Relaxed structures from a DFT study of interstitial F in amorphous Ga-Zn oxide (Ga:Zn = 5:1)

They can include metastable forms and reference structures, such as a clean host or a free molecule. Learned potentials proposed many of the starting structures, and made any amorphous part.

A periodic cell (FGa60O102Zn12, charge -1), relaxed in r2SCAN:
175
Lattice="12.8299 0 0 0 12.8299 0 0 0 12.8299" pbc="T T T"
Ga 5.512 3.671 0.133
O 10.107 4.662 0.145
O 9.522 8.534 0.069
O 12.147 6.614 0.317
O 0.137 4.017 0.422
Ga 5.551 6.94 0.404
O 3.121 3.285 0.598
Ga 11.211 8.202 0.558
O 3.876 0.687 0.696
O 0.046 11.628 0.677
Ga 0.269 2.21 0.764
O 4.824 5.256 0.828
O 11.422 1.508 0.892
Ga 8.584 4.065 0.975
O 4.208 8.028 0.959
Ga 7.192 1.277 1.119
Ga 3.794 11.786 1.071
Ga 2.998 5.066 1.159
O 5.542 11.092 1.175
Ga 8.817 11.385 1.227
O 8.836 2.239 1.313
Ga 11.653 5.043 1.292
Ga 11.485 12.536 1.443
O 5.904 2.531 1.506
Ga 8.407 8.269 1.472
O 2.781 10.334 1.513
O 6.883 7.201 1.614
Ga 3.175 1.873 1.812
Zn 0.82 10.001 1.771
O 1.516 7.986 1.896
O 1.371 1.509 2.112
O 7.583 12.602 2.08
O 7.972 9.938 2.166
O 11.327 8.732 2.351
O 10.298 11.432 2.4
O 7.942 4.495 2.596
O 9.168 6.934 2.56
Zn 3.489 8.759 2.589
Zn 10.288 2.157 2.671
O 11.1 3.883 2.707
O 2.273 5.215 2.832
Ga 6.538 11.009 2.819
O 12.164 6.1 2.968
Ga 1.109 6.674 3.123
Zn 6.359 3.451 3.222
Ga 7.411 6.182 3.164
O 11.931 0.508 3.255
O 3.722 2.488 3.429
Ga 10.679 7.405 3.474
O 12.818 10.493 3.491
O 4.484 12.407 3.502
O 5.357 9.803 3.742
Ga 10.971 10.243 3.655
Ga 0.795 0.997 3.846
O 5.917 5.149 3.949
O 9.436 1.143 4.195
O 6.399 1.785 4.199
Zn 2.335 3.764 4.177
O 2.76 9.782 4.227
Ga 11.469 4.744 4.329
Ga 4.648 1.189 4.366
O 4.205 7.379 4.432
O 0.827 2.674 4.524
O 7.193 11.668 4.531
Ga 7.74 0.605 4.561
O 7.284 7.39 4.595
O 10.058 8.891 4.574
Ga 4.161 10.989 4.616
Ga 10.945 0.32 4.83
O 1.336 7.164 4.849
Ga 1.197 10.76 4.776
O 1.761 12.515 4.767
O 10.537 6.261 4.958
Ga 5.741 8.473 5.043
Ga 4.679 5.725 5.116
O 10.877 11.392 5.342
O 10.69 3.497 5.498
Ga 2.703 8.3 5.528
O 0.106 4.805 5.612
Ga 8.574 8.392 5.56
O 3.497 4.403 5.661
O 12.226 0.998 5.935
O 3.98 1.431 6.09
Ga 12.568 2.929 6.075
O 7.082 9.365 6.063
O 1.277 9.67 6.242
O 4.403 8.855 6.441
Ga 7.245 11.309 6.404
O 4.119 11.475 6.376
O 7.456 0.415 6.478
Zn 2.653 0.049 6.607
Ga 1.1 6.016 6.58
Ga 10.896 6.742 6.667
Ga 4.216 3.101 6.761
O 5.369 6.108 6.904
O 6.121 3.275 6.975
O 2.571 7.099 7.01
O 9.455 7.805 7.087
F 1.303 2.101 7.17
O 12.582 7.265 7.237
O 8.837 10.682 7.196
Ga 10.551 11.263 7.186
Ga 10.053 3.828 7.258
Ga 7.277 1.879 7.544
O 8.397 5.271 7.472
Ga 0.217 9.008 7.546
Ga 6.655 4.977 7.631
Ga 12.631 0.736 7.805
O 11.66 2.838 7.781
Ga 4.628 10.24 7.817
O 1.206 12.251 7.788
O 8.938 2.493 7.938
Ga 4.204 7.243 7.898
O 10.785 5.446 7.989
O 11.501 9.897 8.042
O 6.392 10.819 8.075
O 10.969 12.758 8.146
O 1.144 4.876 8.167
Ga 7.821 9.595 8.427
O 3.862 3.412 8.561
Ga 9.072 6.625 8.729
O 7.508 7.817 8.96
O 4.63 8.681 8.97
O 1.293 9.21 9.018
Ga 1.7 10.988 9.043
O 3.537 11.249 9.075
Zn 9.992 1.327 9.196
O 6.391 1.615 9.217
Zn 0.032 3.405 9.166
Ga 2.648 4.75 9.186
O 3.545 6.307 9.43
Zn 12.098 6.275 9.414
O 0.101 1.445 9.531
O 6.345 4.625 9.479
O 10.59 7.526 9.598
Ga 10.634 9.312 9.641
Ga 5.338 3.088 9.656
O 8.937 10.003 9.844
Zn 2.237 7.706 10.016
O 8.809 12.787 10.094
Zn 5.991 8.125 10.248
O 8.989 5.422 10.333
O 3.072 0.931 10.483
Ga 7.147 0.54 10.569
O 11.996 4.542 10.57
O 0.717 6.625 10.637
Ga 4.03 12.175 10.607
Ga 1.195 0.621 10.67
O 1.977 3.86 10.699
O 0.983 11.611 10.678
O 9.999 2.474 10.833
O 11.124 10.566 10.942
O 5.846 12.11 10.906
Ga 7.281 5.317 10.959
Ga 10.259 4.254 11.124
Ga 9.371 11.353 11.161
O 4.752 3.019 11.387
O 6.23 6.683 11.532
Ga 2.923 2.496 11.681
Ga 0.726 5.006 11.662
O 2.316 8.573 11.731
O 5.49 9.252 11.759
Ga 12.68 10.76 11.901
O 3.608 11.182 12.076
O 7.475 1.287 12.165
O 1.278 1.627 12.182
Ga 6.203 10.839 12.273
Zn 9.672 1.428 12.398
O 8.003 10.933 12.384
O 7.251 4.232 12.464
Ga 3.728 9.343 12.524
O 2.014 5.917 12.749
O 12.738 9.096 12.725
Ga 1.142 7.578 12.82
O 10.025 12.327 12.821

A periodic cell (FGa60O102Zn12, charge -1), relaxed in HSE06:
175
Lattice="12.8299 0 0 0 12.8299 0 0 0 12.8299" pbc="T T T"
Ga 1.143 7.575 0.004
Ga 5.505 3.67 0.135
O 10.104 4.662 0.149
O 9.525 8.514 0.086
O 12.15 6.618 0.326
O 0.126 4.013 0.413
Ga 5.552 6.928 0.415
O 3.121 3.272 0.595
Ga 11.215 8.202 0.568
O 3.865 0.67 0.709
O 0.024 11.634 0.663
Ga 0.259 2.208 0.755
O 4.804 5.255 0.818
O 11.418 1.504 0.897
O 4.239 8.065 0.939
Ga 8.579 4.07 0.973
Ga 7.197 1.285 1.119
Ga 3.79 11.77 1.061
Ga 2.982 5.049 1.153
O 5.537 11.088 1.172
Ga 8.811 11.386 1.226
O 8.835 2.25 1.315
Ga 11.654 5.042 1.292
Ga 11.473 12.536 1.44
O 5.914 2.539 1.505
Ga 8.404 8.271 1.482
O 2.749 10.366 1.538
O 6.889 7.19 1.615
Ga 3.158 1.86 1.808
Zn 0.804 10.019 1.763
O 1.527 7.973 1.898
O 1.356 1.511 2.104
O 7.574 12.599 2.061
O 7.963 9.942 2.157
O 11.326 8.73 2.356
O 10.295 11.426 2.395
O 7.952 4.506 2.594
O 9.161 6.948 2.579
Zn 3.455 8.781 2.553
Zn 10.284 2.17 2.677
O 11.109 3.891 2.712
O 2.263 5.2 2.822
Ga 6.536 11.019 2.822
O 12.166 6.104 2.965
Ga 1.112 6.662 3.123
Zn 6.382 3.454 3.227
Ga 7.413 6.186 3.172
O 11.928 0.503 3.255
O 3.71 2.462 3.422
Ga 10.68 7.408 3.478
O 12.813 10.488 3.495
O 4.502 12.402 3.527
Ga 10.968 10.245 3.655
Ga 0.79 0.992 3.839
O 5.371 9.813 3.754
O 5.934 5.149 3.959
O 9.436 1.144 4.204
O 6.402 1.791 4.208
Zn 2.343 3.754 4.181
O 2.771 9.775 4.231
Ga 11.481 4.751 4.332
Ga 4.654 1.189 4.367
O 4.22 7.369 4.448
O 0.831 2.661 4.525
O 7.2 11.687 4.533
Ga 7.743 0.619 4.585
O 7.281 7.392 4.603
O 10.054 8.894 4.569
Ga 4.168 10.981 4.625
Ga 10.947 0.318 4.827
O 1.352 7.152 4.842
Ga 1.205 10.748 4.764
O 1.748 12.507 4.759
O 10.563 6.269 4.96
Ga 5.744 8.478 5.043
Ga 4.699 5.722 5.127
O 10.868 11.396 5.34
O 10.699 3.509 5.5
Ga 2.715 8.287 5.518
O 0.123 4.797 5.601
Ga 8.574 8.393 5.554
O 3.527 4.388 5.654
O 12.217 0.998 5.938
O 3.991 1.432 6.09
Ga 12.57 2.924 6.069
O 7.092 9.374 6.053
O 1.268 9.659 6.225
O 4.408 8.854 6.436
Ga 7.253 11.311 6.398
O 4.108 11.463 6.382
O 7.454 0.422 6.49
Zn 2.653 0.043 6.595
Ga 1.094 6.019 6.579
Ga 10.891 6.745 6.673
Ga 4.227 3.095 6.767
O 5.368 6.101 6.918
O 6.127 3.276 6.997
O 2.573 7.095 7
O 9.45 7.802 7.076
F 1.303 2.094 7.165
O 12.579 7.268 7.226
O 8.84 10.692 7.196
Ga 10.554 11.264 7.183
Ga 10.068 3.823 7.257
O 8.389 5.279 7.494
Ga 0.217 9.009 7.534
Ga 7.284 1.883 7.558
Ga 6.653 4.978 7.65
Ga 12.634 0.731 7.802
O 11.669 2.838 7.773
Ga 4.631 10.234 7.815
O 1.208 12.249 7.792
O 8.945 2.496 7.934
Ga 4.196 7.241 7.893
O 10.78 5.443 7.981
O 11.501 9.895 8.035
O 6.394 10.815 8.061
O 10.974 12.754 8.144
O 1.151 4.872 8.16
Ga 7.826 9.607 8.419
O 3.87 3.415 8.565
Ga 9.063 6.631 8.729
O 7.521 7.836 8.961
O 4.64 8.673 8.955
O 1.29 9.218 9.003
Ga 1.702 10.991 9.045
O 3.538 11.239 9.086
Zn 9.99 1.325 9.198
O 6.402 1.628 9.231
Zn 0.033 3.404 9.162
Ga 2.648 4.748 9.182
O 3.528 6.311 9.419
Zn 12.074 6.272 9.427
O 0.11 1.441 9.524
O 6.343 4.629 9.495
O 10.578 7.533 9.581
Ga 10.629 9.318 9.629
Ga 5.34 3.093 9.664
O 8.942 10.017 9.832
Zn 2.21 7.698 10.012
O 8.806 12.791 10.109
Zn 6.003 8.122 10.239
O 8.986 5.428 10.346
O 3.067 0.921 10.498
Ga 7.147 0.547 10.58
O 11.989 4.538 10.57
O 0.701 6.618 10.638
Ga 4.029 12.168 10.613
Ga 1.192 0.619 10.669
O 1.978 3.865 10.698
O 0.974 11.611 10.676
O 10.003 2.478 10.838
O 11.119 10.554 10.943
O 5.839 12.13 10.926
Ga 7.281 5.324 10.969
Ga 10.255 4.255 11.13
Ga 9.371 11.352 11.161
O 4.747 3.02 11.39
O 6.232 6.69 11.543
Ga 2.917 2.498 11.676
Ga 0.72 5.005 11.657
O 2.319 8.552 11.734
O 5.501 9.281 11.717
Ga 12.672 10.758 11.897
O 3.602 11.164 12.074
O 7.477 1.294 12.17
O 1.27 1.632 12.174
Ga 6.21 10.848 12.277
Zn 9.67 1.428 12.402
O 8.007 10.929 12.382
O 7.242 4.242 12.472
Ga 3.753 9.327 12.468
O 12.742 9.1 12.736
O 2 5.909 12.754
O 10.018 12.325 12.822
